Relaxed point defects in Nb3Te5Sb2 (I-43m)

Each is one defect in a periodic cell, named by the atoms that it adds and removes. Nearby atoms may have rearranged, and its site needn't be the most stable one. Unless it was free, the lattice is the bulk crystal's, which may come from another functional.

One Sb vacancy (Nb24Sb15Te40, net moment 1 μB), relaxed in r2SCAN+rVV10:
79
Lattice="-9.853 -9.853 0 -9.853 0 9.853 19.706 19.706 -19.706" pbc="T T T"
Nb 14.796 14.796 -18.151
Sb 18.066 18.066 -18.068
Te 6.539 6.539 -16.386
Nb 9.83 9.83 -16.303
Te 13.219 13.219 -16.34
Te 7.386 9.843 -14.777
Te 9.865 12.301 -14.812
Nb 11.408 14.796 -14.763
Nb 14.777 18.151 -14.782
Te 3.32 6.539 -13.167
Nb 9.849 9.849 -13.233
Sb 13.13 13.13 -13.151
Sb 6.56 6.56 -13.146
Te 4.93 9.843 -12.32
Te 9.85 14.779 -12.318
Te 8.248 8.248 -11.458
Sb 8.21 11.49 -11.496
Te 11.458 11.458 -11.458
Sb 11.491 18.066 -11.493
Nb 4.924 4.924 -11.408
Te 2.46 4.929 -9.852
Nb 0.001 6.483 -9.852
Te 4.93 7.386 -9.863
Nb 3.403 9.83 -9.876
Nb 6.473 9.849 -9.857
Nb 9.852 13.23 -9.854
Te 7.388 14.779 -9.856
Te 4.894 12.301 -9.841
Nb 4.925 4.925 -8.301
Te 1.59 8.333 -8.263
Sb 1.637 1.637 -8.216
Sb 8.21 8.21 -8.216
Te 8.248 11.458 -8.248
Te 0.001 4.929 -7.393
Te 4.894 9.865 -7.405
Sb 3.275 6.582 -6.578
Sb 6.555 13.13 -6.576
Nb -0.001 -0.001 -6.476
Te 3.325 3.325 -6.528
Te 6.53 6.53 -6.536
Te 2.448 9.865 -4.959
Te -2.465 -0.003 -4.927
Nb -4.91 1.555 -4.91
Te 0.001 2.46 -4.924
Nb -1.555 4.924 -4.929
Nb 1.552 4.925 -4.928
Te -0.01 7.386 -4.923
Nb 4.917 8.308 -4.936
Nb 0.001 0.001 -3.37
Sb -6.578 -6.578 -3.271
Sb -3.297 -3.297 -3.297
Te -3.314 3.32 -3.314
Te 3.317 6.53 -3.323
Te -4.927 -0.003 -2.465
Te -0.01 4.93 -2.467
Te -1.606 -1.606 -1.606
Sb -1.64 1.638 -1.64
Sb 1.637 8.21 -1.643
Te -8.263 -8.263 -1.52
Nb -4.936 -4.936 -1.545
Te -7.405 -4.959 0.012
Te -4.927 -2.465 -0.003
Nb -6.476 -0.001 -0.001
Nb -3.37 0.001 0.001
Te -4.924 2.46 0.001
Nb -0.023 3.403 -0.023
Te -2.467 4.93 -0.01
Nb -0.004 6.473 -0.004
Te -11.373 -8.263 1.59
Te -8.248 -1.605 1.605
Te -9.841 -4.959 2.448
Te -4.924 0.001 2.46
Sb -13.124 -6.578 3.275
Sb -6.576 -3.298 3.277
Nb -11.398 -4.936 4.917
Te -9.856 -2.465 4.926
Te -7.393 0.001 4.929
Nb -4.928 1.552 4.925
Te -13.176 -6.536 6.53
